Relaxed structures from a DFT study of an O vacancy near the interface of amorphous Al2O3 on amorphous InGa3Zn2O8

They can include metastable forms and reference structures, such as a clean host or a free molecule. Learned potentials proposed many of the starting structures, and made any amorphous part.

A periodic cell (Al52Ga30In10O157Zn20, charge +1, net moment 1 μB), relaxed in r2SCAN:
269
Lattice="11 0 0 0 11 0 0 0 25.3497" pbc="T T T"
O 7.896 9.575 0.103
O 0.253 9.984 0.247
Ga 8.356 3.987 0.258
In 2.522 3.958 0.441
Zn 7.574 0.469 0.63
Zn 3.739 0.621 0.587
O 3.783 5.66 0.806
Ga 3.42 7.574 0.887
Ga 9.556 9.177 0.916
Ga 5.48 5.003 0.958
O 5.819 3.149 1.144
O 9.015 5.516 1.125
O 1.512 7.856 1.221
In 0.053 6.256 1.332
O 3.132 2.296 1.589
O 9.004 2.879 1.617
O 3.318 10.033 1.599
Zn 10.928 2.914 1.736
O 0.409 1.029 1.806
Zn 1.422 9.854 1.896
O 6.243 0.382 2.087
O 8.987 10.649 2.089
O 0.959 4.453 2.246
O 9.834 7.886 2.315
Ga 6.031 2.091 2.633
O 5.947 5.562 2.671
Zn 8.318 6.461 2.711
O 4.009 7.797 2.66
O 7.187 8.041 2.791
Ga 10.271 0.418 3.201
Zn 8.721 3.687 3.322
Ga 3.886 9.842 3.344
Ga 2.85 2.018 3.374
Ga 5.648 7.325 3.373
In 7.298 10.033 3.366
O 0.379 9.878 3.604
O 0.872 6.695 3.719
O 4.654 2.569 3.84
O 7.291 2.466 3.902
Zn 4.809 4.62 3.935
Ga 10.7 8.119 3.946
O 2.888 0.319 3.989
Ga 1.31 4.783 4.048
Zn 2.727 7.155 4.132
O 9.99 1.934 4.281
O 8.631 5.306 4.267
O 5.448 9.69 4.298
O 1.819 2.952 4.531
O 3.111 5.291 4.591
O 8.679 10.696 4.849
O 2.987 8.881 4.912
Zn 1.676 10.355 5.106
Ga 8.277 1.528 5.201
O 5.268 7.193 5.166
Ga 5.439 2.449 5.575
O 5.862 4.26 5.604
O 10.03 8.002 5.618
O 0.51 4.703 5.761
Zn 10.614 2.96 5.923
Ga 4.626 8.82 5.925
O 6.603 1.108 6.038
In 7.764 5.027 6.205
Zn 4.742 5.884 6.433
O 8.677 2.885 6.491
In 2.402 3.839 6.538
Zn 10.733 6.322 6.579
O 4 2.403 6.732
In 9.098 9.577 6.657
O 0.625 10.279 6.668
O 4.503 10.418 6.926
O 7.065 9.152 7.166
Ga 6.281 10.799 7.349
O 0.901 2.478 7.434
O 9.186 5.716 7.48
O 1.312 7.04 7.459
O 6.29 5.975 7.648
Zn 1.477 0.618 7.737
O 3.598 5.072 7.739
O 4.211 8.002 7.715
Ga 0.852 8.74 7.771
O 8.842 0.262 8.022
Ga 4.404 1.892 8.452
In 8.007 2.208 8.489
O 10.1 8.883 8.471
Ga 3.836 9.747 8.613
O 6.095 1.145 8.668
Zn 2.849 6.688 8.708
In 6.17 7.804 8.757
O 3.11 0.691 8.869
Ga 5.431 4.803 8.955
O 2.041 9.426 8.951
O 7.106 3.983 9.142
Ga 0.349 2.713 9.232
Zn 8.762 5.104 9.246
O 9.627 3.197 9.539
O 5.451 9.681 9.586
O 0.247 0.836 9.679
O 4.474 3.265 9.663
Ga 9.587 10.877 9.723
O 1.612 3.922 9.826
O 4.825 6.283 9.948
Ga 9.498 7.883 9.901
O 7.769 7.302 9.973
O 10.043 6.204 10.38
Zn 1.891 10.984 10.354
O 8.195 0.942 10.535
Zn 6.269 0.205 10.55
O 2.093 6.887 10.63
Ga 3.07 3.309 10.842
O 9.815 9.442 10.978
In 0.734 5.368 11.169
O 2.959 9.787 11.375
O 2.439 1.716 11.55
In 9.116 2.522 11.655
Zn 7.865 6.259 11.725
Ga 4.438 6.313 11.755
Ga 2.18 8.253 11.895
O 10.994 3.455 11.993
O 5.307 0.989 12.069
O 3.537 4.626 12.068
O 8.25 4.412 12.183
O 6.086 6.832 12.412
Zn 3.646 0.157 12.54
Ga 1.062 1.531 12.827
Ga 9.854 9.059 12.812
O 10.278 1.062 12.863
O 3.492 7.42 12.962
O 8.504 7.792 12.964
O 0.63 8.277 13.027
O 0.6 5.578 13.303
Ga 6.162 1.828 13.425
Ga 6.74 8.191 13.52
O 1.946 0.051 13.558
O 8.01 2.054 13.662
O 5.992 3.643 13.685
Al 0.044 3.983 13.704
Zn 4.107 4.072 13.795
O 6.569 9.985 13.782
Al 7.826 4.036 13.854
O 1.278 2.8 14.13
Al 0.702 6.989 14.29
O 9.707 9.989 14.401
Ga 9.434 0.906 14.607
O 9.551 3.936 14.643
O 7.514 5.552 14.819
Al 3.739 7.436 14.764
O 4.215 5.652 15.041
O 5.758 7.57 15.084
O 3.318 9.213 15.118
O 5.523 1.326 15.156
Al 1.976 10.424 15.174
O 2.104 6.731 15.281
O 10.332 7.223 15.348
Al 6.483 10.803 15.309
O 3.322 3.362 15.557
Al 5.892 5.738 15.635
Al 8.765 6.449 15.783
Al 1.513 2.45 15.897
Al 2.59 5.078 15.92
Al 9.946 8.952 15.854
O 8.071 0.294 15.966
O 10.556 1.82 15.975
O 2.346 0.876 16.108
O 8.28 8.192 16.104
O 0.647 9.623 16.111
Al 4.815 2.631 16.249
O 0.91 4.221 16.196
Al 9.857 3.484 16.43
O 5.847 4.079 16.516
O 5.729 9.79 16.507
Al 6.57 8.19 16.718
Al 4.072 9.312 16.718
O 8.129 2.776 17.04
O 9.025 5.101 16.957
O 4.195 7.632 17.129
O 6.746 6.351 17.176
Al 7.363 4.338 17.398
Al 8.026 1.105 17.547
O 2.752 5.268 17.667
O 2.973 10.108 17.736
O 4.425 1.887 17.78
O 1.653 2.471 17.86
Al 1.181 9.566 17.855
Al 2.796 0.941 17.994
O 10.375 3.409 18.247
Al 1.254 4.298 18.209
Al 2.993 6.935 18.195
O 1.523 7.891 18.266
O 10.332 9.08 18.308
O 6.911 8.54 18.435
O 6.621 0.495 18.493
O 0.218 5.708 18.548
O 0.992 0.182 18.636
O 9.396 0.713 18.602
Al 10.991 1.747 18.565
Al 9.571 5.051 18.92
Al 7.34 6.844 18.899
O 9.08 6.849 19.02
Al 10.851 7.398 18.963
O 7.573 4.783 19.104
Al 5.252 1.459 19.363
Al 6.497 9.95 19.468
Al 9.485 10.136 19.479
O 3.616 0.696 19.76
O 3.564 6.725 19.865
O 6.127 2.897 20.146
O 1.908 4.21 20.054
O 6.15 6.511 20.182
O 5.052 9.183 20.171
O 0.509 1.869 20.293
O 7.993 9.752 20.409
Al 0.994 0.13 20.506
Al 6.294 4.708 20.512
O 2.02 9.644 20.539
O 9.9 4.813 20.656
O 0.214 7.469 20.71
Al 2.97 5.384 20.816
Al 3.705 10.177 20.83
O 6.021 0.483 20.903
Al 4.843 7.526 20.887
O 10.412 10.418 20.912
Al 1.33 3.03 21.248
O 4.466 4.558 21.371
Al 6.969 1.935 21.453
Al 0.15 5.827 21.535
Al 1.686 8.147 21.595
O 8.545 2.658 21.886
O 1.904 6.249 21.932
O 3.539 8.394 21.962
Al 9.014 4.401 22.139
O 7.273 4.933 22.058
Al 7.835 9.944 22.155
O 1.137 0.388 22.283
O 2.742 2.48 22.251
O 0.48 4.017 22.413
O 3.939 10.965 22.466
Al 4.245 3.322 22.608
O 5.239 6.789 22.677
Al 10.717 10.303 22.712
O 7.629 0.598 22.752
O 5.728 2.32 22.774
O 9.867 6.045 22.806
O 9.22 9.193 22.901
Al 5.623 0.285 22.972
O 0.79 8.849 23.05
O 6.298 9.531 23.033
Al 2.566 0.868 23.064
Al 6.634 5.939 23.358
Al 8.799 1.832 23.503
Al 9.382 7.536 23.561
Al 4.178 7.92 23.55
O 10.151 0.719 23.937
O 7.654 7.269 23.908
O 9.369 3.73 23.975
Al 0.135 4.059 24.112
O 4.195 3.479 24.372
O 2.737 7.949 24.505
Al 6.729 8.656 24.561
O 2.193 0.62 24.723
O 5.31 0.76 24.731
Al 5.768 2.513 24.736
O 6.654 4.873 24.827
Al 1.03 8.442 24.802
O 7.6 2.157 24.852
O 0.994 5.287 24.999
O 10.312 7.739 25.04
O 0.659 2.71 25.135
O 5.164 8.078 25.077
Al 0.5 0.855 25.281

A periodic cell (Al52Ga30In10O157Zn20, charge +2), relaxed in r2SCAN:
269
Lattice="11 0 0 0 11 0 0 0 25.3497" pbc="T T T"
O 7.863 9.553 0.122
Ga 8.361 3.97 0.264
O 0.254 9.984 0.26
In 2.518 3.953 0.43
Zn 7.31 0.399 0.485
Zn 3.74 0.641 0.588
O 3.777 5.644 0.824
Ga 3.414 7.551 0.889
Ga 9.544 9.189 0.929
Ga 5.481 5.008 0.966
O 8.989 5.521 1.121
O 5.818 3.154 1.154
O 1.51 7.848 1.23
In 0.032 6.258 1.317
O 3.129 2.309 1.6
O 9.017 2.896 1.645
O 3.32 10.065 1.619
Zn 10.936 2.922 1.735
O 0.416 1.039 1.807
Zn 1.43 9.838 1.895
O 6.21 0.376 2.111
O 8.997 10.609 2.131
O 0.937 4.475 2.262
O 9.841 7.87 2.322
Ga 6.042 2.096 2.636
O 5.948 5.574 2.676
Zn 8.316 6.459 2.719
O 4.007 7.804 2.657
O 7.196 8.039 2.813
Ga 10.284 0.416 3.185
Zn 8.703 3.7 3.329
Ga 2.858 2.026 3.382
Ga 5.645 7.343 3.376
Ga 3.897 9.865 3.355
In 7.311 10.037 3.359
O 0.394 9.878 3.609
O 4.664 2.582 3.842
O 0.885 6.708 3.763
O 7.295 2.453 3.916
Zn 4.814 4.631 3.938
Ga 10.704 8.126 3.948
O 2.907 0.338 4.021
Ga 1.312 4.801 4.056
Zn 2.74 7.166 4.138
O 10 1.896 4.306
O 8.624 5.305 4.286
O 5.46 9.686 4.301
O 1.824 2.963 4.534
O 3.118 5.294 4.6
O 2.996 8.894 4.916
O 8.644 10.681 4.889
Zn 1.68 10.361 5.108
Ga 8.284 1.515 5.213
O 5.258 7.197 5.168
Ga 5.45 2.454 5.573
O 5.87 4.265 5.607
O 10.025 8.006 5.618
O 0.513 4.697 5.772
Zn 10.624 2.951 5.921
Ga 4.629 8.826 5.929
O 6.608 1.125 6.068
In 7.759 5.02 6.224
Zn 4.731 5.892 6.434
O 8.69 2.876 6.498
In 2.405 3.833 6.534
Zn 10.733 6.323 6.575
O 4.012 2.414 6.733
In 9.088 9.565 6.667
O 0.619 10.284 6.662
O 4.504 10.422 6.931
O 7.058 9.152 7.18
O 0.912 2.471 7.437
O 1.315 7.046 7.445
Ga 6.278 10.8 7.361
O 9.187 5.716 7.478
O 6.278 5.983 7.647
O 3.586 5.074 7.731
O 4.206 8.008 7.723
Zn 1.471 0.601 7.758
Ga 0.849 8.742 7.76
O 8.845 0.254 8.031
Ga 4.41 1.898 8.451
In 8.014 2.199 8.491
O 10.099 8.87 8.46
Ga 3.833 9.753 8.618
O 6.098 1.148 8.678
Zn 2.841 6.687 8.708
In 6.161 7.804 8.769
O 3.116 0.702 8.87
O 2.03 9.457 8.931
Ga 5.432 4.806 8.953
O 7.11 3.982 9.098
Ga 0.354 2.717 9.234
Zn 8.768 5.103 9.248
O 9.63 3.194 9.533
O 5.453 9.688 9.583
O 0.25 0.838 9.672
O 4.476 3.274 9.657
Ga 9.591 10.884 9.732
O 1.614 3.926 9.823
O 4.824 6.279 9.949
Ga 9.497 7.882 9.898
O 7.771 7.295 9.963
Zn 1.902 0.003 10.366
O 10.049 6.205 10.366
O 8.199 0.949 10.532
Zn 6.266 0.21 10.558
O 2.079 6.895 10.614
Ga 3.071 3.312 10.841
O 9.814 9.445 10.967
In 0.734 5.371 11.175
O 2.967 9.782 11.359
O 2.438 1.718 11.541
In 9.125 2.522 11.664
Zn 7.868 6.263 11.731
Ga 4.447 6.308 11.762
Ga 2.183 8.252 11.891
O 10.996 3.463 11.99
O 5.305 0.989 12.067
O 3.538 4.625 12.065
O 8.247 4.411 12.166
O 6.092 6.84 12.404
Zn 3.657 0.138 12.547
O 10.287 1.055 12.85
Ga 1.071 1.526 12.831
Ga 9.858 9.064 12.81
O 8.505 7.803 12.945
O 3.493 7.419 12.953
O 0.63 8.277 13.014
O 0.601 5.583 13.299
Ga 6.164 1.827 13.425
O 1.955 0.044 13.548
Ga 6.744 8.196 13.521
O 8.015 2.05 13.645
O 5.994 3.643 13.667
Al 0.052 3.986 13.709
Al 7.827 4.041 13.843
Zn 4.11 4.068 13.797
O 6.568 9.991 13.774
O 1.288 2.8 14.122
Al 0.701 6.995 14.289
O 9.708 9.991 14.397
Ga 9.436 0.905 14.605
O 9.55 3.931 14.631
O 7.516 5.559 14.803
Al 3.742 7.437 14.762
O 4.217 5.653 15.032
O 5.758 7.572 15.075
O 3.323 9.216 15.109
O 5.524 1.327 15.151
Al 1.98 10.424 15.172
O 2.106 6.734 15.275
O 10.328 7.226 15.342
Al 6.485 10.803 15.307
O 3.325 3.362 15.554
Al 5.894 5.737 15.627
Al 8.761 6.451 15.783
Al 1.519 2.451 15.893
Al 2.591 5.081 15.915
Al 9.945 8.956 15.857
O 8.071 0.294 15.964
O 10.557 1.819 15.959
O 2.35 0.878 16.102
O 8.276 8.196 16.095
O 0.649 9.624 16.105
O 0.911 4.221 16.181
Al 4.816 2.628 16.25
Al 9.854 3.48 16.423
O 5.851 4.076 16.503
O 5.732 9.79 16.505
Al 6.569 8.189 16.713
Al 4.074 9.313 16.713
O 9.024 5.096 16.947
O 8.129 2.771 17.038
O 4.195 7.631 17.119
O 6.75 6.35 17.165
Al 7.363 4.334 17.392
Al 8.025 1.102 17.549
O 2.752 5.269 17.662
O 2.974 10.11 17.731
O 4.429 1.885 17.782
Al 1.182 9.567 17.849
O 1.654 2.471 17.855
Al 2.799 0.94 17.994
O 10.377 3.407 18.24
Al 1.255 4.298 18.204
Al 2.994 6.937 18.19
O 1.524 7.893 18.262
O 10.329 9.08 18.297
O 6.91 8.532 18.431
O 6.622 0.491 18.506
O 0.218 5.708 18.541
O 0.995 0.181 18.636
O 9.398 0.71 18.599
Al 10.992 1.746 18.565
Al 9.572 5.049 18.913
Al 7.341 6.836 18.895
O 9.081 6.846 19.011
Al 10.851 7.397 18.956
O 7.57 4.782 19.097
Al 5.254 1.457 19.369
Al 6.5 9.937 19.461
Al 9.486 10.133 19.476
O 3.623 0.693 19.766
O 3.564 6.729 19.861
O 6.13 2.894 20.15
O 1.905 4.212 20.05
O 6.151 6.51 20.182
O 5.057 9.186 20.18
O 0.507 1.865 20.293
O 7.993 9.752 20.408
Al 0.993 0.126 20.506
Al 6.295 4.706 20.506
O 2.023 9.644 20.543
O 9.9 4.812 20.651
O 0.213 7.47 20.705
Al 2.969 5.386 20.809
Al 3.708 10.176 20.84
O 6.024 0.488 20.933
Al 4.843 7.525 20.886
O 10.411 10.411 20.912
Al 1.326 3.031 21.242
O 4.463 4.558 21.368
Al 6.974 1.945 21.461
Al 0.15 5.828 21.527
Al 1.684 8.146 21.593
O 8.554 2.651 21.896
O 1.904 6.249 21.93
O 3.539 8.394 21.966
Al 9.021 4.397 22.135
O 7.276 4.921 22.053
O 2.736 2.478 22.246
Al 7.834 9.946 22.154
O 1.134 0.38 22.286
O 0.476 4.014 22.41
O 3.942 10.969 22.485
Al 4.235 3.321 22.6
O 5.238 6.783 22.677
Al 10.714 10.299 22.712
O 7.63 0.596 22.779
O 5.726 2.331 22.784
O 9.875 6.041 22.807
O 9.213 9.193 22.91
Al 5.634 0.287 22.956
O 6.3 9.526 23.038
Al 2.56 0.869 23.062
O 0.784 8.842 23.054
Al 6.63 5.923 23.349
Al 8.807 1.832 23.515
Al 9.384 7.532 23.559
Al 4.169 7.908 23.55
O 10.159 0.718 23.943
O 7.657 7.244 23.907
O 9.373 3.731 23.984
Al 0.136 4.063 24.107
O 4.176 3.467 24.371
O 2.732 7.943 24.513
Al 6.724 8.621 24.547
O 2.201 0.629 24.728
Al 5.78 2.562 24.722
O 5.371 0.763 24.758
O 6.626 4.844 24.815
Al 1.024 8.441 24.805
O 7.602 2.179 24.857
O 0.993 5.289 25.003
O 10.301 7.746 25.049
O 0.666 2.716 25.138
O 5.16 8.053 25.08
Al 0.502 0.855 25.282

A periodic cell (Al52Ga30In10O157Zn20, charge +2), relaxed in r2SCAN:
269
Lattice="11 0 0 0 11 0 0 0 25.3497" pbc="T T T"
Ga 8.248 4.311 0.224
O 7.85 9.099 0.238
Zn 6.98 10.957 0.21
O 0.308 9.879 0.273
Al 7.159 7.448 0.378
In 2.461 3.725 0.464
O 5.456 6.965 0.467
Zn 3.692 0.6 0.555
Ga 3.508 7.25 0.925
Ga 9.621 9.063 0.929
Ga 5.403 5.059 1.016
O 8.107 6.031 1.021
O 5.747 3.115 1.238
O 3.559 5.349 1.2
O 1.624 7.835 1.224
In 0.313 6.226 1.464
O 9.074 3.548 1.639
O 3.39 10.025 1.607
O 3.039 2.141 1.676
O 0.28 0.965 1.778
Zn 10.823 2.819 1.768
Zn 1.518 9.782 1.889
O 6.191 0.209 2.017
O 9.061 10.383 2.182
O 0.852 4.356 2.36
O 9.934 7.672 2.351
Ga 6.035 1.929 2.571
O 7.109 7.97 2.642
O 3.985 7.745 2.721
O 5.912 5.407 2.818
Zn 8.368 6.467 2.916
Ga 10.303 0.255 3.23
Ga 3.943 9.759 3.342
In 7.311 9.96 3.314
Zn 8.417 3.783 3.386
Ga 5.63 7.181 3.359
Ga 2.876 1.901 3.458
O 0.474 9.764 3.607
O 0.991 6.624 3.74
O 7.394 2.234 3.772
O 4.71 2.401 3.879
O 2.915 0.204 4.038
Zn 4.769 4.429 3.955
Ga 10.803 8.034 3.979
Ga 1.352 4.693 4.104
Zn 2.823 7.072 4.247
O 10.078 1.747 4.329
O 5.497 9.679 4.327
O 8.616 5.327 4.41
O 1.868 2.872 4.606
O 3.151 5.189 4.717
O 8.666 10.574 4.877
O 3.045 8.807 4.993
Ga 8.345 1.43 5.184
O 5.329 7.172 5.176
Zn 1.724 10.253 5.151
Ga 5.457 2.333 5.62
O 5.932 4.128 5.625
O 10.102 7.932 5.632
O 0.543 4.64 5.804
Zn 10.687 2.862 5.888
Ga 4.703 8.804 5.943
O 6.684 1.069 6.084
In 7.774 4.953 6.344
Zn 4.797 5.804 6.369
O 8.744 2.82 6.456
In 2.439 3.799 6.593
Zn 10.782 6.26 6.638
In 9.138 9.505 6.668
O 0.645 10.238 6.686
O 4.022 2.352 6.77
O 4.572 10.404 6.953
O 7.111 9.102 7.199
Ga 6.348 10.757 7.399
O 0.942 2.435 7.461
O 9.24 5.674 7.531
O 1.383 6.997 7.478
O 6.304 5.978 7.619
O 3.677 5.035 7.739
O 4.257 8.008 7.747
Zn 1.501 0.572 7.762
Ga 0.9 8.695 7.782
O 8.86 0.21 8.047
O 10.143 8.803 8.435
Ga 4.45 1.865 8.487
In 8.053 2.182 8.452
Ga 3.877 9.742 8.635
O 6.141 1.132 8.684
Zn 2.956 6.688 8.679
In 6.205 7.776 8.777
O 3.148 0.672 8.886
Ga 5.455 4.785 8.922
O 7.148 3.974 9.003
O 2.067 9.431 8.955
Ga 0.379 2.724 9.247
Zn 8.82 5.113 9.317
O 9.647 3.189 9.525
O 5.512 9.677 9.596
O 0.264 0.844 9.695
O 4.529 3.252 9.68
O 1.657 3.942 9.79
Ga 9.592 10.917 9.761
O 4.89 6.264 9.923
O 7.837 7.207 9.936
Ga 9.544 7.865 9.892
O 10.203 6.232 10.327
Zn 1.917 0.015 10.364
O 8.209 0.98 10.544
Zn 6.29 0.219 10.57
O 2.317 6.92 10.693
Ga 3.105 3.328 10.828
O 9.797 9.453 10.942
In 0.866 5.415 11.165
O 3.021 9.842 11.363
O 2.435 1.758 11.526
In 9.12 2.593 11.641
Zn 7.739 6.326 11.742
Ga 4.303 6.429 11.69
Ga 2.206 8.351 11.938
O 5.299 1.065 12.025
O 10.995 3.54 11.956
O 3.481 4.69 12.031
O 8.214 4.49 12.12
O 5.981 6.984 12.337
Zn 3.656 0.224 12.553
O 10.271 1.136 12.824
Ga 1.056 1.595 12.803
Ga 9.818 9.101 12.788
O 8.437 7.874 12.925
O 3.455 7.503 13.034
O 0.61 8.339 12.971
O 0.666 5.643 13.277
Ga 6.158 1.916 13.371
O 1.927 0.103 13.518
Ga 6.67 8.3 13.475
O 8.006 2.151 13.611
O 5.976 3.73 13.643
Al 0.049 4.068 13.67
O 6.547 10.096 13.748
Al 7.814 4.13 13.81
Zn 4.106 4.219 13.761
O 1.271 2.873 14.085
Al 0.726 7.064 14.252
O 9.693 10.071 14.351
Ga 9.425 0.996 14.575
O 9.54 4.048 14.588
O 7.501 5.66 14.757
Al 3.73 7.55 14.847
O 4.211 5.76 15.042
O 5.517 1.42 15.09
O 5.778 7.681 15.068
O 3.327 9.354 15.11
O 10.321 7.32 15.248
Al 1.967 10.525 15.156
O 2.081 6.833 15.307
Al 6.477 10.904 15.284
O 3.309 3.475 15.501
Al 5.895 5.859 15.61
Al 8.769 6.545 15.713
Al 9.955 9.035 15.793
O 8.066 0.406 15.933
O 10.536 1.928 15.918
Al 1.482 2.555 15.851
Al 2.578 5.172 15.903
O 2.316 0.993 16.06
Al 4.832 2.763 16.143
O 0.883 4.319 16.139
O 8.311 8.286 16.1
O 0.629 9.728 16.091
Al 9.847 3.601 16.39
O 5.865 4.194 16.46
O 5.75 9.887 16.504
Al 6.606 8.289 16.705
Al 4.078 9.447 16.72
O 9.023 5.228 16.907
O 8.131 2.896 17.008
O 4.13 7.731 17.009
O 6.746 6.465 17.154
Al 7.373 4.471 17.353
Al 8.044 1.225 17.519
O 4.444 2.005 17.65
O 2.711 5.352 17.657
O 2.966 10.261 17.713
O 1.635 2.586 17.821
Al 1.165 9.685 17.836
Al 2.791 1.099 17.919
O 10.372 3.513 18.205
Al 1.184 4.403 18.165
Al 2.987 7.039 18.155
O 1.54 8.024 18.265
O 10.357 9.157 18.344
O 6.928 8.624 18.436
O 6.625 0.624 18.463
O 0.165 5.825 18.471
O 0.986 0.287 18.642
O 9.41 0.817 18.576
Al 10.99 1.853 18.555
Al 9.555 5.155 18.948
Al 7.372 6.939 18.931
Al 10.906 7.485 19.005
O 7.598 4.949 19.051
Al 5.277 1.66 19.223
O 9.116 6.969 19.179
Al 6.513 10.072 19.403
Al 9.49 10.241 19.468
O 3.597 1.043 19.665
O 3.595 6.831 19.78
O 6.255 3.025 19.934
O 4.897 9.466 19.89
O 1.728 4.367 20.061
O 6.113 6.607 20.167
O 0.484 1.964 20.288
Al 6.258 4.823 20.411
O 7.994 9.976 20.371
Al 0.968 0.249 20.523
O 9.898 4.749 20.648
Al 3.064 5.392 20.601
O 2.161 9.876 20.564
O 0.595 7.335 20.723
Al 3.785 10.597 20.655
Al 5.005 7.905 20.836
O 5.942 0.71 20.934
O 10.496 10.329 20.883
O 4.49 4.449 21.038
Al 1.312 3.103 21.277
Al 6.856 2.212 21.371
Al 0.263 5.715 21.543
Al 1.801 8.421 21.511
O 7.253 4.838 21.98
O 3.532 8.055 21.957
O 6.22 8.574 21.996
O 8.459 2.433 22.087
Al 7.645 9.519 22.086
Al 9.052 4.344 22.189
O 2.191 5.817 22.159
O 1.066 0.494 22.305
O 2.74 2.641 22.276
O 3.888 0.065 22.398
O 0.319 3.94 22.463
Al 4.22 3.671 22.694
O 9.952 6.092 22.702
Al 10.679 10.224 22.691
O 5.702 2.477 22.775
O 9.196 9.025 22.814
Al 5.523 0.554 22.862
O 7.302 0.052 23.03
Al 2.522 0.998 23.06
Al 3.388 6.75 23.135
O 0.923 8.891 23.051
O 4.761 5.666 23.208
Al 6.512 5.685 23.387
Al 8.53 1.36 23.555
Al 9.297 7.421 23.581
O 10.041 0.488 23.947
O 7.609 6.925 23.993
O 9.259 4.026 24.056
Al 0.022 4.013 24.181
O 4.071 3.318 24.461
O 2.8 7.585 24.531
O 2.143 0.631 24.709
O 5.252 0.774 24.689
Al 5.816 2.606 24.801
O 6.534 4.467 24.755
Al 1.105 8.348 24.792
O 7.569 1.896 24.925
O 10.363 7.632 25.026
O 0.506 2.612 25.138
O 0.959 5.175 25.093
Al 0.429 0.755 25.268
